Relaxed point defects in PtCuAl4 (P4/mmm)

Each is one defect in a periodic cell, named by the atoms that it adds and removes. Nearby atoms may have rearranged, and its site needn't be the most stable one. Unless it was free, the lattice is the bulk crystal's, which may come from another functional.

One Pt vacancy (Al32Cu8Pt7), relaxed in r2SCAN:
47
Lattice="0 8.232 -5.8396 8.232 0 -5.8396 0 -8.232 -5.8396" pbc="T T T"
Al 6.23 0 -16.014
Cu 6.193 -2.039 -14.605
Cu 6.193 2.039 -14.605
Al 6.154 0 -13.136
Pt 4.029 0 -11.679
Al 4.115 -6.171 -10.178
Al 2.061 -4.117 -10.178
Al 6.171 -4.115 -10.178
Al 4.117 -2.061 -10.178
Al 0 -2.002 -10.174
Al 2.002 0 -10.174
Al 6.154 0 -10.222
Al 0 2.002 -10.174
Al 4.117 2.061 -10.178
Al 2.061 4.117 -10.178
Al 6.171 4.115 -10.178
Al 4.115 6.171 -10.178
Cu 2.039 -2.039 -8.765
Cu 6.193 -2.039 -8.753
Cu 2.039 2.039 -8.765
Cu 6.193 2.039 -8.753
Al 4.117 -6.171 -7.341
Al 2.061 -4.115 -7.341
Al 6.171 -4.117 -7.341
Al 0 -2.078 -7.296
Al 4.115 -2.061 -7.341
Al 2.078 0 -7.296
Al 6.23 0 -7.344
Al 0 2.078 -7.296
Al 4.115 2.061 -7.341
Al 2.061 4.115 -7.341
Al 6.171 4.117 -7.341
Al 4.117 6.171 -7.341
Pt 0 -4.203 -5.84
Pt 4.116 -4.116 -5.84
Pt 0 0 -5.84
Pt 4.203 0 -5.84
Pt 4.116 4.116 -5.84
Pt 0 4.203 -5.84
Al 0 -2.078 -4.383
Al 2.078 0 -4.383
Al 0 2.078 -4.383
Cu 2.039 -2.039 -2.914
Cu 2.039 2.039 -2.914
Al 0 -2.002 -1.505
Al 2.002 0 -1.505
Al 0 2.002 -1.505

One Cu vacancy (Al32Cu7Pt8), relaxed in r2SCAN:
47
Lattice="0 8.232 -5.8396 8.232 0 -5.8396 0 -8.232 -5.8396" pbc="T T T"
Al 8.223 -2.084 -16.032
Al 6.148 -0.009 -16.032
Al 8.189 2.058 -16.007
Al 8.223 -2.084 -13.166
Al 6.148 -0.009 -13.166
Al 8.189 2.058 -13.191
Pt 0.017 0.017 -11.636
Pt 4.099 0.017 -11.636
Pt 4.099 4.099 -11.636
Al 4.109 -6.174 -10.191
Al 2.058 -4.123 -10.191
Al 6.148 -4.107 -10.192
Al 4.125 -2.084 -10.192
Al 8.223 -2.032 -10.192
Al 2.058 -0.043 -10.167
Al 6.2 -0.009 -10.192
Al 4.159 2.058 -10.167
Al 6.2 4.125 -10.192
Al 2.058 4.159 -10.167
Al 4.125 6.2 -10.192
Cu 6.159 -6.174 -8.759
Cu 2.058 -2.073 -8.759
Cu 6.174 -2.058 -8.759
Cu 6.189 2.058 -8.759
Cu 6.174 6.174 -8.759
Al 2.058 -0.043 -7.351
Al 4.159 2.058 -7.351
Al 2.058 4.159 -7.351
Al 4.109 -6.174 -7.328
Al 2.058 -4.123 -7.328
Al 6.148 -4.107 -7.326
Al 4.125 -2.084 -7.326
Al 8.223 -2.032 -7.326
Al 6.2 -0.009 -7.326
Al 6.2 4.125 -7.326
Al 4.125 6.2 -7.326
Pt 0.017 0.017 -5.883
Pt 4.099 0.017 -5.883
Pt 0.017 4.099 -5.883
Pt 4.099 4.099 -5.883
Pt 0.017 -4.133 -5.796
Al 2.058 0.007 -4.351
Al 0.007 2.058 -4.351
Cu 2.058 -2.043 -2.92
Cu 2.058 2.058 -2.92
Al 2.058 0.007 -1.488
Al 0.007 2.058 -1.488

One Al vacancy (Al31Cu8Pt8), relaxed in r2SCAN:
47
Lattice="0 8.232 -5.8396 8.232 0 -5.8396 0 -8.232 -5.8396" pbc="T T T"
Cu 6.179 -2.082 -14.581
Al 6.199 -0.005 -13.192
Pt 4.135 0.005 -11.696
Al 4.129 -6.174 -10.203
Al 2.055 -4.114 -10.185
Al 6.159 -4.083 -10.19
Al 4.116 -2.058 -10.183
Al 0 -2.036 -10.157
Al 2.073 -0.033 -10.19
Al 6.177 -0.002 -10.185
Al 4.103 2.058 -10.203
Al 2.073 4.149 -10.19
Al 6.177 4.118 -10.185
Al 4.116 6.174 -10.183
Al 6.159 8.199 -10.19
Cu 6.192 -6.174 -8.776
Cu 2.04 2.058 -8.776
Cu 6.166 2.058 -8.774
Cu 2.053 -2.082 -8.742
Cu 6.179 -2.034 -8.742
Al 6.199 -4.111 -7.353
Al 2.033 -0.005 -7.353
Al 2.033 4.121 -7.353
Al 4.11 -6.174 -7.344
Al 2.064 -4.144 -7.325
Al 0 -2.111 -7.298
Al 4.116 -2.058 -7.338
Al 6.168 0.028 -7.325
Al 0 2.058 -7.286
Al 4.122 2.058 -7.344
Al 6.168 4.088 -7.325
Al 4.116 6.174 -7.338
Pt 4.135 -4.121 -5.857
Pt 4.097 0.005 -5.857
Pt 4.097 4.111 -5.857
Pt 0 -8.211 -5.825
Pt 0 -4.137 -5.825
Pt 0 -0.034 -5.833
Pt 0 4.15 -5.833
Al 0 2.058 -4.356
Al 0 -2.08 -4.318
Al 2.055 -0.002 -4.346
Cu 2.053 -2.034 -2.902
Cu 2.066 2.058 -2.934
Al 0 -2.005 -1.458
Al 2.064 0.028 -1.486
Al 0 2.058 -1.504
